Relaxed surfaces of PdLu2Ag (Fm-3m)

Miller indices refer to the conventional cell with roughly a = 6.9 Å. A slab's termination, or an adsorbate's site, needn't be the most stable one. Unless it was free, the lattice is the bulk crystal's, which may come from another functional.

A (110) slab (3 Ag, 6 Lu and 3 Pd atoms), relaxed in RPBE:
12
Lattice="5.0144 0 0 0 7.0914 0 0 0 20.2544" pbc="T T F"
Ag 0 3.546 7.595
Lu 2.507 1.76 7.673
Lu 2.507 5.331 7.673
Pd 0 0 7.922
Ag 2.507 0 10.127
Lu 0 1.803 10.127
Pd 2.507 3.546 10.127
Lu 0 5.288 10.127
Pd 0 0 12.333
Lu 2.507 1.76 12.582
Lu 2.507 5.331 12.582
Ag 0 3.546 12.66

A (110) slab with O added as an adsorbate (3 Ag, 6 Lu, 1 O and 3 Pd atoms), relaxed in RPBE with the first 8 atoms held:
13
Lattice="5.0144 0 0 0 7.0914 0 0 0 20.2544" pbc="T T F"
Ag 0 3.546 6.345
Lu 2.507 1.76 6.423
Lu 2.507 5.331 6.423
Pd 0 0 6.672
Ag 2.507 0 8.877
Lu 0 1.803 8.877
Pd 2.507 3.546 8.877
Lu 0 5.288 8.877
Pd 0.001 7.09 11.083
Ag 0.002 3.546 11.323
Lu 2.506 1.82 11.491
Lu 2.505 5.27 11.492
O 2.488 3.545 12.579
